Relaxed structures: Fm-3m ErAs(100) on I4/mmm ZrAl3(001)

5 cells of ErAs(100) on 5 of ZrAl3(001), with [03-1] along [2-10]; the film is strained by −1.6% and −1.6% in the plane and +0.6% along its normal. The learned potential PET-MAD placed the film on the substrate, for up to three pairs of terminations. DFT then relaxed up to 6 Å on each side of the interface, with the rest of the substrate held and the rest of the film rigid, and the same atoms of each slab alone.

The interface (60 Al, 25 As, 25 Er and 20 Zr atoms), relaxed in r2SCAN+rVV10:
130
Lattice="3.994 7.988 0 -7.988 3.994 0 0 0 43.2" pbc="T T F"
Al -0.006 1.996 6.998
Al -5.994 3.993 7
Al -2 3.993 7
Al 1.994 3.993 7
Al -4 5.99 6.998
Al -0.006 5.99 6.998
Al -2 7.987 7
Al 1.994 7.987 7
Al -4 9.984 6.998
Al -0.006 9.984 6.998
Al -3.999 3.994 9.104
Al -0.005 3.994 9.104
Al -3.999 7.988 9.104
Al -0.005 7.988 9.104
Al 3.989 7.988 9.104
Zr -2.001 1.996 9.199
Zr -5.995 5.99 9.199
Zr -2.001 5.99 9.199
Zr 1.993 5.99 9.199
Zr -2.001 9.984 9.199
Al -0.003 1.997 11.234
Al -5.995 3.994 11.233
Al -2.001 3.994 11.233
Al 1.994 3.994 11.233
Al -3.998 5.99 11.234
Al -0.003 5.991 11.234
Al -2.001 7.988 11.233
Al 1.994 7.988 11.233
Al -3.998 9.985 11.234
Al -0.004 9.985 11.234
Zr -1.997 1.997 13.252
Zr -5.991 5.991 13.252
Zr -1.997 5.991 13.252
Zr 1.997 5.991 13.252
Zr -1.997 9.985 13.252
Al 0 0 13.364
Al -3.994 3.994 13.364
Al 0 3.994 13.364
Al -3.994 7.988 13.364
Al 0 7.988 13.364
Al -3.994 1.997 15.505
Al 0 1.997 15.505
Al -5.991 3.994 15.505
Al -1.997 3.994 15.505
Al 1.997 3.994 15.505
Al -3.994 5.991 15.505
Al 0 5.991 15.505
Al -1.997 7.988 15.505
Al 1.997 7.988 15.505
Al -3.994 9.985 15.505
Al -2.004 1.993 17.627
Al -5.99 5.992 17.626
Al -1.989 5.997 17.627
Al 1.993 5.999 17.627
Al -1.992 9.979 17.627
Zr -3.987 3.987 17.774
Zr -0.006 4.003 17.774
Zr -3.986 7.996 17.774
Zr 0.001 7.989 17.75
Zr 3.987 7.982 17.774
Al -0.045 2.006 19.761
Al -5.998 3.95 19.76
Al -1.996 3.995 19.834
Al 2.005 4.041 19.76
Al -3.947 5.985 19.76
Al 0.003 6.005 19.811
Al -1.983 7.988 19.81
Al 1.985 7.991 19.81
Al -3.993 9.986 19.833
Al -0.001 9.973 19.811
Al -5.99 5.993 21.532
Zr 0.066 3.923 21.804
Zr -7.914 4.06 21.803
Zr -4.057 4.069 21.803
Zr -4.066 7.925 21.803
Al -2.057 2.014 21.894
Al -1.934 5.977 21.893
Al 2.014 6.055 21.893
Zr 0.001 7.99 21.905
Al -2.011 9.925 21.893
As -0.757 2.425 24.282
As -6.416 3.24 24.282
As -3.236 5.569 24.282
As -5.566 8.748 24.28
Er -5.99 5.994 24.529
As 0.001 7.991 24.643
Er -3.563 2.733 24.654
Er -0.43 5.262 24.654
Er 2.73 7.561 24.653
Er -2.729 8.421 24.653
Er -0.79 2.406 27.387
As -3.595 2.807 27.409
Er -6.395 3.207 27.387
As -0.398 5.188 27.409
Er -3.203 5.589 27.387
As -5.99 5.995 27.357
As 2.804 7.593 27.409
Er 0.001 7.992 27.432
As -2.803 8.39 27.409
Er -5.585 8.782 27.387
As -0.798 2.4 30.253
Er -3.594 2.799 30.253
As -6.39 3.199 30.253
As 2.397 4.796 30.253
Er -0.399 5.196 30.253
As -3.194 5.595 30.253
Er -5.99 5.994 30.253
Er 2.797 7.592 30.253
As 0.001 7.991 30.253
Er -2.795 8.391 30.253
Er -0.796 2.402 33.183
As -3.594 2.802 33.152
Er -6.388 3.201 33.183
Er 2.399 4.799 33.183
As -0.399 5.198 33.152
Er -3.193 5.598 33.183
As -5.99 5.997 33.152
As 2.797 7.595 33.152
Er 0.003 7.994 33.183
As -2.795 8.393 33.152
Er -3.595 2.803 35.996
Er -0.4 5.199 35.996
Er -5.992 5.998 35.996
Er 2.795 7.596 35.996
Er -2.796 8.394 35.996
As -0.798 2.404 36.155
As -6.389 3.202 36.155
As 2.398 4.8 36.155
As -3.194 5.599 36.155
As 0.001 7.995 36.155

The strained slab of Fm-3m ErAs(100) alone (25 As and 25 Er atoms), relaxed in r2SCAN+rVV10:
50
Lattice="3.994 7.988 0 -7.988 3.994 0 0 0 25.6" pbc="T T F"
As -0.796 2.401 6.982
As -6.387 3.2 6.982
As 2.399 4.798 6.982
As -3.192 5.597 6.982
As 0.003 7.993 6.982
Er -3.592 2.801 7.152
Er -0.397 5.197 7.152
Er -5.988 5.996 7.152
Er 2.799 7.594 7.152
Er -2.793 8.393 7.152
Er -0.796 2.401 9.912
As -3.592 2.801 9.944
Er -6.387 3.2 9.912
Er 2.399 4.798 9.912
As -0.396 5.197 9.944
Er -3.192 5.596 9.912
As -5.988 5.996 9.944
As 2.799 7.594 9.944
Er 0.003 7.993 9.912
As -2.793 8.392 9.944
As -0.796 2.401 12.801
Er -3.592 2.801 12.801
As -6.387 3.2 12.801
As 2.399 4.798 12.801
Er -0.396 5.197 12.801
As -3.192 5.596 12.801
Er -5.988 5.996 12.801
Er 2.799 7.593 12.801
As 0.003 7.993 12.801
Er -2.793 8.392 12.801
Er -0.794 2.404 15.73
As -3.592 2.803 15.699
Er -6.386 3.203 15.73
Er 2.401 4.8 15.73
As -0.396 5.2 15.699
Er -3.191 5.599 15.73
As -5.988 5.998 15.699
As 2.799 7.596 15.699
Er 0.005 7.995 15.73
As -2.793 8.395 15.699
Er -3.593 2.804 18.543
Er -0.398 5.201 18.543
Er -5.989 6 18.543
Er 2.798 7.597 18.543
Er -2.794 8.396 18.543
As -0.795 2.405 18.703
As -6.387 3.204 18.703
As 2.4 4.801 18.703
As -3.192 5.6 18.703
As 0.003 7.997 18.703

The interface (60 Al, 25 As, 25 Er and 20 Zr atoms), relaxed in r2SCAN+rVV10:
130
Lattice="3.994 7.988 0 -7.988 3.994 0 0 0 43.2" pbc="T T F"
Al -2 1.998 6.976
Al -5.994 5.992 6.976
Al -2 5.992 6.976
Al 1.994 5.992 6.976
Al -2 9.986 6.976
Zr -3.996 3.992 7.149
Zr -0.002 3.992 7.149
Zr -3.996 7.986 7.149
Zr -0.002 7.986 7.149
Zr 3.993 7.986 7.149
Al -3.994 1.996 9.103
Al 0 1.996 9.103
Al -5.99 3.995 9.103
Al -1.996 3.995 9.103
Al -3.994 5.99 9.103
Al 0 5.99 9.103
Al -5.99 7.989 9.103
Al -1.996 7.989 9.103
Al 1.998 7.989 9.103
Al -3.994 9.984 9.103
Zr -7.984 3.992 11.12
Zr -3.99 3.992 11.12
Zr 0.004 3.992 11.12
Zr -3.99 7.986 11.12
Zr 0.004 7.986 11.12
Al -1.994 1.995 11.289
Al -5.988 5.989 11.289
Al -1.994 5.989 11.289
Al 2 5.989 11.289
Al -1.994 9.983 11.289
Al -3.994 1.997 13.378
Al 0 1.997 13.378
Al -5.991 3.994 13.378
Al -1.997 3.994 13.378
Al 1.997 3.994 13.378
Al -3.994 5.991 13.378
Al 0 5.991 13.378
Al -1.997 7.988 13.378
Al 1.997 7.988 13.378
Al -3.994 9.985 13.378
Al 0 0 15.52
Al -3.994 3.994 15.52
Al 0 3.994 15.52
Al -3.994 7.988 15.52
Al 0 7.988 15.52
Zr -1.997 1.997 15.632
Zr -5.991 5.991 15.632
Zr -1.997 5.991 15.632
Zr 1.997 5.991 15.632
Zr -1.997 9.985 15.632
Al -5.99 3.993 17.649
Al 1.979 3.997 17.642
Al -3.997 5.971 17.642
Al 0.001 5.99 17.65
Al -1.977 7.983 17.642
Al -3.989 10.003 17.642
Al -3.965 1.995 17.684
Al -0.027 1.997 17.684
Al -1.997 3.965 17.684
Al 1.999 8.015 17.684
Al -7.966 4.005 19.733
Al -4.012 3.98 19.733
Al -0.01 4.013 19.733
Zr -6.017 6.004 19.711
Zr -2.01 5.962 19.711
Zr 2.014 6.018 19.711
Al -3.992 7.986 19.739
Al 0.014 7.966 19.733
Zr -1.967 9.968 19.711
Zr -1.995 1.995 19.985
Al 1.981 4.058 21.717
Al -4.058 5.97 21.718
Al -1.976 7.92 21.719
Al -3.926 10.001 21.718
Al -5.989 3.993 21.87
Al 0.002 5.988 21.869
Al 0.15 2.083 21.998
Al -2.083 4.138 21.998
Al 2.086 7.838 21.998
Al -0.144 9.896 21.999
As -3.987 7.982 23.682
Er -1.99 1.991 24.534
As -1.61 4.793 24.474
As -7.175 5.605 24.473
As 1.625 7.177 24.476
As -0.798 10.358 24.477
Er 1.118 4.377 24.584
Er -4.375 5.097 24.584
Er -1.103 7.593 24.584
Er -3.598 10.865 24.584
As -1.988 1.99 27.364
As 1.226 4.39 27.367
Er -1.598 4.78 27.39
As -4.388 5.204 27.367
Er -7.186 5.594 27.39
Er 1.616 7.187 27.391
As -1.208 7.577 27.367
Er -0.785 10.368 27.391
As -3.582 10.758 27.367
Er -3.985 7.981 27.464
Er -1.989 1.99 30.242
Er 1.207 4.386 30.242
As -1.589 4.786 30.242
Er -4.385 5.185 30.242
As -7.181 5.585 30.242
As 1.606 7.182 30.242
Er -1.19 7.582 30.242
As -3.986 7.981 30.242
As -0.79 10.377 30.242
Er -3.586 10.777 30.242
As -1.988 1.992 33.14
As 1.207 4.389 33.14
As -4.385 5.188 33.14
As -1.19 7.584 33.14
As -3.586 10.779 33.14
Er -4.783 2.392 33.171
Er -1.587 4.788 33.171
Er -7.179 5.587 33.171
Er 1.608 7.185 33.171
Er -3.984 7.984 33.171
Er -1.99 1.994 35.984
Er 1.206 4.39 35.984
Er -4.386 5.189 35.984
Er -1.191 7.585 35.984
Er -3.587 10.78 35.984
As -4.784 2.393 36.143
As -1.589 4.79 36.143
As -7.18 5.588 36.143
As 1.607 7.186 36.143
As -3.985 7.985 36.143
